Relaxed surfaces of Fe2Co2Al (R-3m)

Miller indices refer to the conventional cell with roughly a = 4.0 Å, c = 12.5 Å. A slab's termination, or an adsorbate's site, needn't be the most stable one. Unless it was free, the lattice is the bulk crystal's, which may come from another functional.

A (22-43) slab (11 Al, 22 Co and 22 Fe atoms, net moment 95.3 μB), relaxed in r2SCAN:
55
Lattice="6.9451 0 0 1.1575 8.5789 0 0 0 24.6245" pbc="T T F"
Fe 7.095 2.503 7.212
Co 4.759 3.215 7.314
Al 2.392 4.056 7.412
Co 7.008 4.863 7.734
Fe 4.67 5.538 7.87
Fe 2.334 6.576 8.099
Co 6.947 7.201 8.229
Al 4.612 8.111 8.317
Co 1.101 0.377 8.626
Fe 5.758 1.033 8.757
Fe 3.441 2.055 8.954
Co 1.179 2.742 9.223
Al 5.81 3.571 9.434
Co 3.502 4.407 9.614
Fe 1.19 5.133 9.783
Fe 5.798 6.106 9.991
Co 3.471 6.798 10.159
Al 1.147 7.646 10.355
Co 5.764 8.491 10.54
Fe 2.302 0.599 10.709
Fe 6.935 1.574 10.959
Co 4.617 2.259 11.119
Al 2.326 3.122 11.366
Co 6.962 3.967 11.556
Fe 4.641 4.652 11.72
Fe 2.334 5.646 11.965
Co 6.953 6.32 12.118
Al 4.63 7.173 12.312
Co 2.308 8.026 12.507
Fe 5.769 0.121 12.66
Fe 3.462 1.115 12.905
Co 1.141 1.801 13.068
Al 5.777 2.646 13.259
Co 3.486 3.509 13.505
Fe 1.168 4.193 13.665
Fe 5.801 5.169 13.915
Co 3.496 5.855 14.084
Al 1.169 6.701 14.269
Co 5.789 7.549 14.466
Fe 3.462 8.241 14.634
Fe 6.913 0.635 14.841
Co 4.6 1.36 15.011
Al 2.293 2.197 15.19
Co 6.923 3.025 15.401
Fe 4.662 3.713 15.671
Fe 2.345 4.735 15.867
Co 7.002 5.391 15.998
Al 4.649 6.235 16.308
Co 2.313 7.146 16.395
Fe 6.926 7.77 16.526
Fe 3.433 0.229 16.754
Co 1.095 0.904 16.89
Al 5.711 1.711 17.213
Co 3.343 2.553 17.31
Fe 1.008 3.264 17.412

A (21-31) slab (8 Al, 16 Co and 16 Fe atoms, net moment 69.5 μB), relaxed in r2SCAN with the first 16 atoms held:
40
Lattice="4.7701 0 0 -0.2859 9.3266 0 0 0 24.3123" pbc="T T F"
Co 1.039 9.183 10.189
Fe 3.666 8.021 10.445
Al 1.399 6.792 10.716
Fe 3.903 5.564 10.986
Co 1.76 4.402 11.242
Co 4.409 3.252 11.495
Fe 2.267 2.091 11.75
Al 0 0.862 12.021
Fe 2.218 8.96 12.291
Co 0.075 7.798 12.547
Co 2.724 6.648 12.8
Fe 0.581 5.487 13.056
Al 3.085 4.258 13.326
Fe 0.818 3.029 13.597
Co 3.445 1.868 13.852
Co 1.325 0.718 14.105
Fe 4.026 4.729 7.193
Co 1.809 3.595 7.378
Co 4.471 2.47 7.649
Fe 2.323 1.286 7.884
Al 0.013 0.009 8.032
Fe 2.188 8.102 8.423
Co 0.033 6.926 8.636
Co 2.719 5.793 8.846
Fe 0.603 4.636 9.142
Al 3.096 3.411 9.439
Fe 0.838 2.168 9.687
Co 3.459 1.019 9.938
Fe 3.657 8.889 14.368
Al 1.4 7.654 14.614
Fe 3.912 6.432 14.89
Co 1.731 5.262 15.132
Co 4.408 4.102 15.422
Fe 2.278 2.963 15.654
Al -0.013 1.729 16.009
Fe 2.447 0.473 16.162
Co 0.045 8.613 16.417
Co 2.716 7.503 16.672
Fe 0.588 6.334 16.894
Al 3.041 5.143 17.129

A (10-14) slab (5 Al, 10 Co and 10 Fe atoms, net moment 44 μB), relaxed in r2SCAN:
25
Lattice="4.0098 0 0 0 6.2315 0 0 0 25.2387" pbc="T T F"
Co 0 4.824 7.198
Fe 2.005 3.105 7.64
Al 0 1.056 7.93
Fe 2.005 5.451 8.354
Co 0 3.317 8.904
Co 2.005 1.397 9.385
Fe 0 5.59 9.887
Al 2.005 3.663 10.326
Fe 0 1.719 10.717
Co 2.005 5.962 11.183
Co 0 3.933 11.712
Fe 2.005 1.914 12.227
Al 0 0 12.619
Fe 2.005 4.317 13.011
Co 0 2.299 13.527
Co 2.005 0.27 14.056
Fe 0 4.513 14.522
Al 2.005 2.569 14.912
Fe 0 0.642 15.352
Co 2.005 4.835 15.854
Co 0 2.914 16.334
Fe 2.005 0.781 16.885
Al 0 5.176 17.309
Fe 2.005 3.126 17.598
Co 0 1.408 18.041

A (11-29) slab (9 Al, 18 Co and 18 Fe atoms, net moment 79.1 μB), relaxed in r2SCAN:
45
Lattice="6.9451 0 0 -1.1575 7.3192 0 0 0 24.1303" pbc="T T F"
Co 0.064 3.029 7.219
Al 5.835 0.727 7.458
Fe 5.773 5.479 7.451
Fe 4.665 3.254 7.702
Co 3.545 5.899 7.965
Co 3.516 1.219 8.269
Fe 2.296 3.812 8.469
Al 1.172 6.407 8.572
Fe 1.18 1.545 8.759
Co 0.011 4.302 9.114
Co 5.799 6.871 9.368
Fe 5.807 2.198 9.603
Al 4.618 4.746 9.824
Fe 3.48 7.289 9.938
Co 3.468 2.606 10.189
Co 2.297 5.24 10.477
Fe 2.309 0.547 10.75
Al 1.159 3.087 10.925
Fe 0.001 5.663 11.105
Co -0.003 0.962 11.356
Co 5.793 3.592 11.644
Fe 4.626 6.232 11.918
Al 4.63 1.458 12.065
Fe 3.477 4.003 12.212
Co 2.31 6.643 12.487
Co 2.318 1.954 12.774
Fe 1.156 4.572 13.025
Al -0.002 7.148 13.205
Fe 0.006 2.369 13.381
Co 5.806 4.995 13.653
Co 5.792 0.31 13.941
Fe 4.622 2.946 14.193
Al 3.484 5.489 14.306
Fe 3.453 0.718 14.527
Co 2.303 3.365 14.762
Co 1.147 5.933 15.016
Fe 1.135 1.37 15.372
Al -0.015 3.828 15.558
Fe 5.807 6.423 15.661
Co 5.745 1.697 15.862
Co 4.557 4.336 16.165
Fe 3.438 6.981 16.429
Al 3.425 2.189 16.672
Fe 2.329 4.756 16.679
Co 1.093 7.206 16.912

A (02-27) slab (9 Al, 18 Co and 18 Fe atoms, net moment 78.3 μB), relaxed in r2SCAN:
45
Lattice="4.0098 0 0 2.0049 11.6288 0 0 0 25.2252" pbc="T T F"
Fe 4.01 6.921 7.191
Al 4.01 4.271 7.56
Co 2.005 5.693 7.553
Co 2.005 2.893 7.95
Fe 4.01 1.627 8.259
Fe 2.005 0.078 8.368
Co 2.005 10.459 8.687
Al 4.01 9.009 8.814
Co 2.005 7.556 8.991
Fe 4.01 6.21 9.421
Fe 2.005 4.652 9.607
Co 4.01 3.36 9.929
Al 2.005 1.949 10.177
Co 4.01 0.527 10.365
Fe 4.01 10.834 10.664
Fe 2.005 9.3 10.77
Co 4.01 7.998 11.104
Al 2.005 6.566 11.326
Co 4.01 5.111 11.597
Fe 2.005 3.802 11.977
Fe 4.01 2.273 12.098
Co 2.005 0.956 12.41
Al 2.005 11.16 12.613
Co 4.01 9.735 12.815
Fe 2.005 8.418 13.127
Fe 4.01 6.889 13.249
Co 2.005 5.579 13.629
Al 4.01 4.125 13.899
Co 2.005 2.693 14.122
Fe 4.01 1.391 14.455
Fe 4.01 11.485 14.561
Co 2.005 10.164 14.86
Al 4.01 8.742 15.048
Co 2.005 7.331 15.297
Fe 4.01 6.039 15.618
Fe 2.005 4.481 15.805
Co 4.01 3.134 16.234
Al 2.005 1.682 16.412
Co 4.01 0.231 16.538
Fe 4.01 10.612 16.858
Fe 2.005 9.064 16.966
Co 4.01 7.797 17.275
Co 4.01 4.998 17.673
Al 2.005 6.42 17.666
Fe 2.005 3.769 18.035

A (11-23) slab (6 Al, 12 Co and 12 Fe atoms, net moment 52.2 μB), relaxed in r2SCAN:
30
Lattice="4.7701 0 0 1.6853 6.7375 0 0 0 24.5422" pbc="T T F"
Fe 3.872 6.063 7.199
Co 3.426 1.414 7.449
Al 4.764 3.539 7.716
Co 6.055 5.649 8.17
Fe 0.802 0.983 8.431
Fe 2.29 3.032 8.81
Co 3.433 5.095 9.209
Al 3.074 0.416 9.592
Co 4.398 2.478 9.932
Fe 5.597 4.557 10.251
Fe 2.26 6.596 10.683
Co 1.755 1.956 10.97
Al 3.085 3.99 11.392
Co 4.407 6.046 11.746
Fe 3.899 1.413 12.045
Fe 5.355 3.431 12.497
Co 1.763 5.536 12.796
Al 1.4 0.854 13.15
Co 2.729 2.888 13.572
Fe 3.909 4.986 13.859
Fe 3.657 0.287 14.291
Co 4.856 2.366 14.61
Al 1.41 4.428 14.95
Co 2.737 6.487 15.333
Fe 2.194 1.812 15.732
Fe 3.682 3.861 16.111
Co 4.884 5.933 16.372
Al 4.49 1.305 16.826
Co 1.059 3.43 17.093
Fe 2.297 5.519 17.344

A (21-34) slab (9 Al, 18 Co and 18 Fe atoms, net moment 78.7 μB), relaxed in r2SCAN:
45
Lattice="4.7701 0 0 -1.3994 10.0592 0 0 0 24.7608" pbc="T T F"
Co 0.411 8.078 7.184
Fe 0.845 0.546 7.439
Al -0.012 3.21 7.591
Fe -0.696 5.854 7.814
Co 3.004 8.603 7.994
Co 3.467 1.239 8.303
Fe 2.507 3.96 8.532
Al 1.712 6.604 8.684
Fe 0.874 9.334 8.991
Co 1.323 1.957 9.225
Co 0.386 4.675 9.502
Fe -0.584 7.376 9.714
Al 3.354 10.054 9.974
Fe 3.933 2.677 10.175
Co 2.997 5.38 10.415
Co 2.052 8.088 10.7
Fe 2.505 0.766 10.983
Al 1.678 3.432 11.187
Fe 0.867 6.106 11.376
Co -0.072 8.811 11.634
Co 0.356 1.476 11.912
Fe -0.584 4.201 12.174
Al 3.371 6.862 12.38
Fe 2.555 9.524 12.586
Co 3.015 2.19 12.848
Co 2.043 4.914 13.127
Fe 1.104 7.619 13.385
Al 1.693 0.234 13.573
Fe 0.866 2.9 13.778
Co -0.08 5.636 14.06
Co -1.025 8.345 14.346
Fe 4.208 0.988 14.586
Al 3.388 3.671 14.787
Fe 2.556 6.349 15.047
Co 1.586 9.05 15.259
Co 2.047 1.709 15.536
Fe 1.097 4.391 15.769
Al 0.259 7.121 16.076
Fe -0.536 9.765 16.229
Co -0.096 2.427 16.458
Co 3.737 5.121 16.767
Fe 2.667 7.871 16.947
Al 3.382 0.455 17.17
Fe 2.525 3.119 17.322
Co 1.561 5.647 17.577
